Relaxed surfaces of InLaTe2 (R-3m)

Miller indices refer to the conventional cell with roughly a = 4.6 Å, c = 24.0 Å. A slab's termination, or an adsorbate's site, needn't be the most stable one. Unless it was free, the lattice is the bulk crystal's, which may come from another functional.

A (0001) slab (2 In, 2 La and 4 Te atoms), relaxed in r2SCAN+rVV10 with the first 3 atoms held:
8
Lattice="4.5863 0 0 -2.2931 3.9718 0 0 0 29.5163" pbc="T T F"
In 0 0 13.681
Te 0 2.648 15.836
La 2.293 1.324 17.688
Te 0 0 8.199
La 0 2.648 9.816
Te 2.293 1.324 11.898
Te 0 0 19.703
In 0 2.648 21.466
